Relaxed structures from a DFT study of B at the coincidence interface of Mo(110) with N-terminated wurtzite AlN(000-1)

They can include metastable forms and reference structures, such as a clean host or a free molecule. Learned potentials proposed many of the starting structures, and made any amorphous part.

A slab (Al40BMo72N40, net moment 6.3 μB), relaxed in r2SCAN with the first 32 atoms held:
153
Lattice="-2.7286 7.7175 0 -10.9142 0 0 0 0 34.56" pbc="T T F"
N -8.164 2.907 13.831
N -2.707 2.907 13.831
N -10.884 4.419 13.782
N -5.427 4.419 13.782
N -8.126 5.993 13.817
N -2.669 5.993 13.817
N -10.852 7.528 13.809
N -5.396 7.528 13.809
N -10.875 1.337 13.861
N -5.418 1.337 13.861
Al -9.093 4.477 14.441
Al -3.636 4.477 14.441
Al -11.752 5.965 14.443
Al -6.295 5.965 14.443
Al -9.059 1.349 14.467
Al -3.602 1.349 14.467
Al -11.819 2.879 14.457
Al -6.362 2.879 14.457
Al -9.062 7.506 14.5
Al -3.604 7.506 14.5
Mo -10.664 1.088 16.959
Mo -5.207 1.088 16.959
Mo -9.786 6.134 17.048
Mo -4.329 6.134 17.048
Mo -7.94 1.014 17.072
Mo -2.483 1.014 17.072
Mo -8.805 3.602 17.067
Mo -3.348 3.602 17.067
Mo -11.526 3.683 17.09
Mo -6.069 3.683 17.09
Mo -12.526 6.201 17.091
Mo -7.07 6.201 17.091
N -11.809 2.896 6.503
N -6.351 2.896 6.503
N -9.079 7.528 6.5
N -3.622 7.528 6.5
N -9.083 1.353 6.619
N -3.626 1.353 6.619
N -9.078 4.442 6.627
N -3.621 4.442 6.627
N -11.805 5.981 6.627
N -6.348 5.981 6.627
Al -10.947 1.353 6.898
Al -5.49 1.353 6.898
Al -8.089 2.896 6.956
Al -2.632 2.896 6.955
Al -10.915 4.376 6.963
Al -5.458 4.376 6.963
Al -8.186 6.047 6.956
Al -2.729 6.046 6.956
Al -10.817 7.528 6.953
Al -5.36 7.528 6.953
N -10.861 1.353 8.888
N -5.404 1.353 8.887
N -8.159 2.893 8.901
N -2.701 2.893 8.901
N -10.865 4.452 8.907
N -5.408 4.452 8.907
N -8.134 5.968 8.897
N -2.677 5.968 8.897
N -10.886 7.531 8.899
N -5.429 7.531 8.899
Al -9.081 1.353 9.441
Al -3.624 1.353 9.441
Al -11.793 2.887 9.399
Al -6.336 2.887 9.399
Al -9.064 4.439 9.443
Al -3.607 4.439 9.443
Al -11.794 5.987 9.441
Al -6.337 5.987 9.441
Al -9.061 7.531 9.393
Al -3.603 7.531 9.393
N -11.809 2.884 11.345
N -6.352 2.884 11.346
N -9.069 7.527 11.333
N -3.612 7.527 11.333
N -9.077 1.354 11.368
N -3.62 1.354 11.368
N -9.072 4.445 11.358
N -3.615 4.445 11.358
N -11.799 5.987 11.354
N -6.342 5.987 11.354
Al -10.883 1.344 11.902
Al -5.426 1.344 11.901
Al -8.157 2.9 11.903
Al -2.699 2.9 11.903
Al -10.887 4.43 11.881
Al -5.43 4.431 11.881
Al -8.147 5.992 11.896
Al -2.69 5.992 11.896
Al -10.867 7.529 11.894
Al -5.41 7.529 11.895
Mo -9.753 2.329 19.232
Mo -7.007 2.328 19.225
Mo -4.293 2.327 19.23
Mo -1.547 2.326 19.227
Mo -7.941 4.909 19.246
Mo -2.483 4.906 19.246
Mo -11.582 7.489 19.214
Mo -8.84 7.495 19.233
Mo -6.124 7.487 19.214
Mo -3.383 7.49 19.232
Mo -10.651 4.919 19.254
Mo -5.195 4.916 19.255
Mo -10.657 1.049 21.464
Mo -5.205 1.048 21.458
Mo -7.933 1.051 21.463
Mo -2.475 1.05 21.463
Mo -11.57 3.623 21.469
Mo -8.837 3.618 21.467
Mo -6.109 3.625 21.463
Mo -3.379 3.618 21.465
Mo -12.481 6.197 21.471
Mo -9.757 6.199 21.465
Mo -7.025 6.197 21.467
Mo -4.294 6.201 21.465
Mo -9.757 2.342 23.698
Mo -7.027 2.336 23.701
Mo -4.286 2.337 23.702
Mo -1.557 2.332 23.695
Mo -10.662 4.907 23.703
Mo -7.935 4.914 23.698
Mo -5.205 4.91 23.694
Mo -2.476 4.91 23.697
Mo -11.569 7.485 23.697
Mo -8.841 7.48 23.692
Mo -6.11 7.481 23.697
Mo -3.384 7.483 23.7
Mo -5.2 1.04 25.935
Mo -10.654 1.052 25.946
Mo -7.912 1.091 25.902
Mo -11.576 3.623 25.947
Mo -6.117 3.635 25.935
Mo -3.403 3.58 25.901
Mo -12.481 6.195 25.92
Mo -9.756 6.205 25.946
Mo -7.023 6.195 25.933
Mo -4.288 6.187 25.946
Mo -2.45 1.029 25.954
Mo -8.865 3.643 25.953
Mo -7.019 2.344 28.039
Mo -4.298 2.331 28.039
Mo -1.534 2.297 28.077
Mo -9.781 2.377 28.078
Mo -2.531 4.829 28.067
Mo -7.944 4.918 28.069
Mo -5.228 4.919 28.068
Mo -8.818 7.47 28.069
Mo -6.101 7.474 28.068
Mo -11.515 7.562 28.066
Mo -10.732 4.966 28.179
Mo -3.31 7.422 28.178
B -12.477 6.194 29.309

A slab (Al40BMo71N40, net moment 6.3 μB), relaxed in r2SCAN with the first 32 atoms held:
152
Lattice="-2.7286 7.7175 0 -10.9142 0 0 0 0 34.56" pbc="T T F"
N -8.164 2.907 13.831
N -2.707 2.907 13.831
N -10.884 4.419 13.782
N -5.427 4.419 13.782
N -8.126 5.993 13.817
N -2.669 5.993 13.817
N -10.852 7.528 13.809
N -5.396 7.528 13.809
N -10.875 1.337 13.861
N -5.418 1.337 13.861
Al -9.093 4.477 14.441
Al -3.636 4.477 14.441
Al -11.752 5.965 14.443
Al -6.295 5.965 14.443
Al -9.059 1.349 14.467
Al -3.602 1.349 14.467
Al -11.819 2.879 14.457
Al -6.362 2.879 14.457
Al -9.062 7.506 14.5
Al -3.604 7.506 14.5
Mo -10.664 1.088 16.959
Mo -5.207 1.088 16.959
Mo -9.786 6.134 17.048
Mo -4.329 6.134 17.048
Mo -7.94 1.014 17.072
Mo -2.483 1.014 17.072
Mo -8.805 3.602 17.067
Mo -3.348 3.602 17.067
Mo -11.526 3.683 17.09
Mo -6.069 3.683 17.09
Mo -12.526 6.201 17.091
Mo -7.07 6.201 17.091
N -11.808 2.897 6.503
N -6.351 2.897 6.501
N -9.078 7.529 6.5
N -3.621 7.528 6.499
N -9.082 1.354 6.619
N -3.625 1.353 6.62
N -9.077 4.442 6.627
N -3.62 4.442 6.627
N -11.804 5.981 6.627
N -6.347 5.981 6.627
Al -10.946 1.353 6.898
Al -5.489 1.354 6.898
Al -8.088 2.896 6.955
Al -2.631 2.896 6.956
Al -10.914 4.377 6.963
Al -5.457 4.377 6.963
Al -8.185 6.046 6.956
Al -2.728 6.046 6.955
Al -10.816 7.529 6.954
Al -5.359 7.528 6.954
N -10.86 1.353 8.888
N -5.403 1.353 8.888
N -8.158 2.894 8.902
N -2.701 2.894 8.902
N -10.864 4.452 8.907
N -5.407 4.452 8.907
N -8.134 5.968 8.897
N -2.677 5.968 8.896
N -10.885 7.531 8.9
N -5.428 7.531 8.9
Al -9.081 1.354 9.441
Al -3.623 1.353 9.442
Al -11.793 2.887 9.399
Al -6.336 2.887 9.399
Al -9.064 4.439 9.443
Al -3.607 4.439 9.443
Al -11.794 5.987 9.441
Al -6.336 5.987 9.441
Al -9.06 7.532 9.393
Al -3.603 7.532 9.393
N -11.809 2.884 11.345
N -6.352 2.884 11.345
N -9.069 7.527 11.333
N -3.612 7.527 11.333
N -9.077 1.354 11.369
N -3.62 1.354 11.369
N -9.072 4.445 11.358
N -3.615 4.445 11.358
N -11.799 5.987 11.354
N -6.342 5.987 11.354
Al -10.883 1.344 11.901
Al -5.426 1.344 11.902
Al -8.156 2.901 11.903
Al -2.699 2.901 11.903
Al -10.886 4.43 11.88
Al -5.429 4.43 11.88
Al -8.147 5.993 11.896
Al -2.69 5.993 11.896
Al -10.867 7.529 11.894
Al -5.41 7.529 11.894
Mo -9.751 2.328 19.233
Mo -7.007 2.324 19.226
Mo -4.295 2.329 19.231
Mo -1.548 2.326 19.226
Mo -7.939 4.905 19.243
Mo -2.482 4.906 19.245
Mo -11.585 7.486 19.215
Mo -8.842 7.492 19.232
Mo -6.127 7.486 19.215
Mo -3.384 7.493 19.229
Mo -10.65 4.917 19.254
Mo -5.195 4.918 19.254
Mo -10.659 1.049 21.459
Mo -5.205 1.049 21.461
Mo -7.927 1.051 21.466
Mo -2.474 1.051 21.459
Mo -11.571 3.624 21.468
Mo -8.837 3.616 21.468
Mo -6.112 3.623 21.468
Mo -3.382 3.619 21.464
Mo -12.479 6.199 21.461
Mo -9.752 6.197 21.458
Mo -7.028 6.197 21.471
Mo -4.294 6.197 21.464
Mo -9.75 2.339 23.694
Mo -7.023 2.334 23.7
Mo -4.292 2.336 23.688
Mo -1.56 2.34 23.685
Mo -10.663 4.912 23.699
Mo -7.932 4.909 23.712
Mo -5.205 4.906 23.699
Mo -2.474 4.91 23.698
Mo -11.569 7.479 23.693
Mo -8.845 7.482 23.7
Mo -6.119 7.478 23.683
Mo -3.384 7.478 23.697
Mo -2.474 1.049 25.896
Mo -10.655 1.055 25.938
Mo -7.943 1.058 25.949
Mo -5.187 1.056 25.936
Mo -11.568 3.615 25.946
Mo -8.842 3.629 25.938
Mo -3.394 3.614 25.927
Mo -12.489 6.188 25.949
Mo -9.757 6.205 25.948
Mo -7.019 6.198 25.93
Mo -4.311 6.194 25.94
Mo -6.091 3.608 25.968
B -3.874 2.045 27.6
Mo -7.077 2.335 28.024
Mo -1.645 2.317 28.03
Mo -2.496 4.924 28.035
Mo -5.212 4.954 28.024
Mo -8.843 7.468 28.033
Mo -6.127 7.519 28.037
Mo -3.377 7.507 28.043
Mo -9.73 2.335 28.073
Mo -10.647 4.901 28.06
Mo -7.926 4.908 28.06
Mo -11.606 7.463 28.07

A slab (Al40BMo72N40, net moment 3.3 μB), relaxed in r2SCAN with the first 32 atoms held:
153
Lattice="-2.7286 7.7175 0 -10.9142 0 0 0 0 34.56" pbc="T T F"
N -8.164 2.907 13.831
N -2.707 2.907 13.831
N -10.884 4.419 13.782
N -5.427 4.419 13.782
N -8.126 5.993 13.817
N -2.669 5.993 13.817
N -10.852 7.528 13.809
N -5.396 7.528 13.809
N -10.875 1.337 13.861
N -5.418 1.337 13.861
Al -9.093 4.477 14.441
Al -3.636 4.477 14.441
Al -11.752 5.965 14.443
Al -6.295 5.965 14.443
Al -9.059 1.349 14.467
Al -3.602 1.349 14.467
Al -11.819 2.879 14.457
Al -6.362 2.879 14.457
Al -9.062 7.506 14.5
Al -3.604 7.506 14.5
Mo -10.664 1.088 16.959
Mo -5.207 1.088 16.959
Mo -9.786 6.134 17.048
Mo -4.329 6.134 17.048
Mo -7.94 1.014 17.072
Mo -2.483 1.014 17.072
Mo -8.805 3.602 17.067
Mo -3.348 3.602 17.067
Mo -11.526 3.683 17.09
Mo -6.069 3.683 17.09
Mo -12.526 6.201 17.091
Mo -7.07 6.201 17.091
B -12.703 7.547 6.197
N -9.229 1.115 6.43
N -11.965 6.256 6.443
N -3.297 7.555 6.437
N -6.409 2.813 6.537
N -11.842 3.022 6.505
N -3.678 4.395 6.547
N -9.015 7.482 6.499
N -3.534 1.305 6.588
N -9.119 4.414 6.577
N -6.265 5.969 6.588
Al -5.43 1.302 6.907
Al -8.199 2.765 6.864
Al -2.682 2.951 6.936
Al -5.433 4.312 6.935
Al -11.002 4.563 6.873
Al -5.219 7.501 6.878
Al -10.967 1.574 7.047
Al -8.123 5.999 6.951
Al -10.699 7.536 7.047
Al -2.792 5.83 7.068
N -8.204 2.864 8.826
N -10.882 4.513 8.846
N -5.364 7.516 8.82
N -5.379 1.338 8.884
N -10.885 1.389 8.933
N -2.695 2.882 8.914
N -5.446 4.422 8.904
N -8.114 5.954 8.885
N -10.853 7.547 8.939
N -2.695 5.975 8.951
Al -3.592 1.342 9.423
Al -11.809 2.945 9.415
Al -6.366 2.865 9.363
Al -9.075 4.434 9.402
Al -3.638 4.413 9.425
Al -6.318 5.974 9.416
Al -9.028 7.518 9.417
Al -9.085 1.351 9.46
Al -11.796 6.015 9.462
Al -3.587 7.541 9.456
N -6.366 2.872 11.329
N -9.073 4.44 11.332
N -6.333 5.993 11.337
N -9.057 7.521 11.343
N -3.611 1.341 11.356
N -9.081 1.355 11.375
N -11.806 2.906 11.353
N -3.626 4.438 11.356
N -11.799 5.993 11.365
N -3.613 7.536 11.36
Al -5.421 1.343 11.895
Al -10.886 1.36 11.912
Al -8.16 2.901 11.905
Al -2.702 2.901 11.895
Al -10.881 4.441 11.889
Al -5.437 4.422 11.867
Al -8.139 5.984 11.889
Al -2.695 5.983 11.897
Al -10.86 7.532 11.898
Al -5.412 7.526 11.91
Mo -9.752 2.329 19.231
Mo -7.005 2.326 19.226
Mo -4.294 2.329 19.231
Mo -1.548 2.326 19.226
Mo -7.94 4.907 19.246
Mo -2.482 4.907 19.246
Mo -11.582 7.488 19.214
Mo -8.84 7.492 19.232
Mo -6.125 7.488 19.214
Mo -3.383 7.492 19.232
Mo -10.651 4.918 19.254
Mo -5.194 4.918 19.253
Mo -10.658 1.05 21.461
Mo -5.201 1.05 21.461
Mo -7.93 1.052 21.461
Mo -2.473 1.052 21.461
Mo -11.569 3.624 21.467
Mo -8.837 3.618 21.464
Mo -6.112 3.624 21.466
Mo -3.38 3.618 21.464
Mo -12.481 6.197 21.467
Mo -9.754 6.201 21.463
Mo -7.024 6.197 21.467
Mo -4.296 6.201 21.463
Mo -9.748 2.339 23.698
Mo -7.021 2.336 23.695
Mo -4.291 2.339 23.698
Mo -1.564 2.336 23.695
Mo -10.659 4.907 23.699
Mo -7.932 4.913 23.697
Mo -5.202 4.907 23.699
Mo -2.474 4.913 23.697
Mo -11.569 7.484 23.696
Mo -8.842 7.484 23.696
Mo -6.112 7.484 23.696
Mo -3.385 7.484 23.696
Mo -10.66 1.052 25.938
Mo -7.931 1.051 25.939
Mo -5.203 1.052 25.938
Mo -2.474 1.051 25.939
Mo -11.569 3.626 25.938
Mo -8.84 3.622 25.938
Mo -6.112 3.626 25.938
Mo -3.383 3.622 25.938
Mo -12.479 6.196 25.937
Mo -9.75 6.197 25.939
Mo -7.022 6.196 25.937
Mo -4.293 6.197 25.939
Mo -9.751 2.34 28.063
Mo -7.021 2.338 28.063
Mo -4.293 2.34 28.063
Mo -1.564 2.338 28.063
Mo -10.659 4.909 28.063
Mo -7.931 4.911 28.064
Mo -5.202 4.909 28.063
Mo -2.474 4.911 28.064
Mo -11.57 7.483 28.063
Mo -8.84 7.481 28.063
Mo -6.113 7.483 28.063
Mo -3.383 7.481 28.063

A slab (Al40Mo72N40, net moment 6.3 μB), relaxed in r2SCAN with the first 32 atoms held:
152
Lattice="-2.7286 7.7175 0 -10.9142 0 0 0 0 34.56" pbc="T T F"
N -8.164 2.907 13.831
N -2.707 2.907 13.831
N -10.884 4.419 13.782
N -5.427 4.419 13.782
N -8.126 5.993 13.817
N -2.669 5.993 13.817
N -10.852 7.528 13.809
N -5.396 7.528 13.809
N -10.875 1.337 13.861
N -5.418 1.337 13.861
Al -9.093 4.477 14.441
Al -3.636 4.477 14.441
Al -11.752 5.965 14.443
Al -6.295 5.965 14.443
Al -9.059 1.349 14.467
Al -3.602 1.349 14.467
Al -11.819 2.879 14.457
Al -6.362 2.879 14.457
Al -9.062 7.506 14.5
Al -3.604 7.506 14.5
Mo -10.664 1.088 16.959
Mo -5.207 1.088 16.959
Mo -9.786 6.134 17.048
Mo -4.329 6.134 17.048
Mo -7.94 1.014 17.072
Mo -2.483 1.014 17.072
Mo -8.805 3.602 17.067
Mo -3.348 3.602 17.067
Mo -11.526 3.683 17.09
Mo -6.069 3.683 17.09
Mo -12.526 6.201 17.091
Mo -7.07 6.201 17.091
N -11.807 2.897 6.504
N -6.35 2.897 6.504
N -11.804 5.982 6.506
N -6.347 5.982 6.506
N -9.075 1.35 6.621
N -3.618 1.35 6.623
N -9.082 4.439 6.624
N -3.625 4.439 6.624
N -9.075 7.529 6.623
N -3.618 7.529 6.623
Al -10.946 4.439 6.905
Al -5.489 4.439 6.905
Al -10.912 1.416 6.957
Al -5.455 1.416 6.958
Al -8.087 2.895 6.956
Al -2.63 2.896 6.956
Al -8.086 5.983 6.952
Al -2.629 5.983 6.952
Al -10.912 7.465 6.959
Al -5.455 7.465 6.959
N -10.861 1.337 8.898
N -5.404 1.337 8.898
N -8.158 2.897 8.902
N -2.701 2.897 8.902
N -10.864 4.436 8.898
N -5.406 4.436 8.898
N -8.158 5.982 8.895
N -2.701 5.982 8.896
N -10.862 7.545 8.902
N -5.405 7.545 8.902
Al -9.067 1.355 9.449
Al -3.61 1.355 9.449
Al -11.793 2.894 9.399
Al -6.335 2.894 9.4
Al -9.077 4.441 9.437
Al -3.62 4.441 9.437
Al -11.791 5.981 9.393
Al -6.334 5.981 9.392
Al -9.063 7.526 9.442
Al -3.606 7.526 9.442
N -11.809 2.881 11.346
N -6.352 2.881 11.346
N -11.8 5.988 11.332
N -6.343 5.988 11.332
N -9.078 1.354 11.37
N -3.621 1.354 11.37
N -9.071 4.445 11.357
N -3.613 4.445 11.357
N -9.068 7.528 11.355
N -3.611 7.528 11.355
Al -10.883 1.347 11.911
Al -5.425 1.347 11.912
Al -8.156 2.902 11.903
Al -2.699 2.902 11.903
Al -10.887 4.434 11.872
Al -5.43 4.434 11.872
Al -8.141 5.988 11.895
Al -2.684 5.988 11.895
Al -10.872 7.525 11.896
Al -5.415 7.525 11.896
Mo -9.752 2.329 19.231
Mo -7.005 2.326 19.226
Mo -4.295 2.329 19.231
Mo -1.548 2.326 19.226
Mo -7.94 4.907 19.246
Mo -2.482 4.907 19.246
Mo -11.582 7.489 19.214
Mo -8.84 7.492 19.232
Mo -6.125 7.488 19.214
Mo -3.383 7.492 19.231
Mo -10.651 4.918 19.254
Mo -5.194 4.918 19.253
Mo -10.658 1.05 21.461
Mo -5.201 1.05 21.461
Mo -7.931 1.052 21.461
Mo -2.473 1.052 21.461
Mo -11.569 3.624 21.466
Mo -8.837 3.618 21.464
Mo -6.112 3.624 21.466
Mo -3.38 3.618 21.464
Mo -12.481 6.197 21.467
Mo -9.754 6.201 21.463
Mo -7.024 6.197 21.467
Mo -4.297 6.201 21.463
Mo -9.748 2.339 23.698
Mo -7.021 2.336 23.695
Mo -4.291 2.339 23.698
Mo -1.564 2.336 23.695
Mo -10.659 4.907 23.699
Mo -7.932 4.913 23.697
Mo -5.202 4.907 23.699
Mo -2.475 4.913 23.697
Mo -11.569 7.484 23.696
Mo -8.842 7.483 23.696
Mo -6.112 7.484 23.696
Mo -3.385 7.483 23.696
Mo -10.66 1.052 25.938
Mo -7.931 1.051 25.939
Mo -5.203 1.052 25.938
Mo -2.474 1.051 25.939
Mo -11.57 3.626 25.938
Mo -8.84 3.622 25.938
Mo -6.112 3.626 25.938
Mo -3.383 3.622 25.938
Mo -12.48 6.196 25.937
Mo -9.75 6.197 25.939
Mo -7.022 6.196 25.937
Mo -4.293 6.197 25.939
Mo -9.751 2.34 28.063
Mo -7.021 2.338 28.063
Mo -4.293 2.34 28.063
Mo -1.564 2.338 28.063
Mo -10.659 4.909 28.063
Mo -7.931 4.911 28.064
Mo -5.202 4.909 28.063
Mo -2.474 4.911 28.064
Mo -11.57 7.483 28.063
Mo -8.84 7.481 28.063
Mo -6.113 7.483 28.063
Mo -3.383 7.481 28.063
